Relaxed crystal structures

Li2FeO3 (Cc), relaxed in PBE+U:
{"group": "Cc", "cell": {"a": 5.105, "b": 8.75, "c": 4.988, "beta": 109.99}, "sites": [["Fe", "4a", 0, 0.0881, 0.25], ["Li", "4a", 0.0075, 0.4141, 0.2574], ["Li", "4a", 0.0155, 0.7493, 0.2599], ["O", "4a", 0.2786, 0.2587, 0.5196], ["O", "4a", 0.2244, 0.9332, 0.516], ["O", "4a", 0.7819, 0.9174, 0.9798]]}
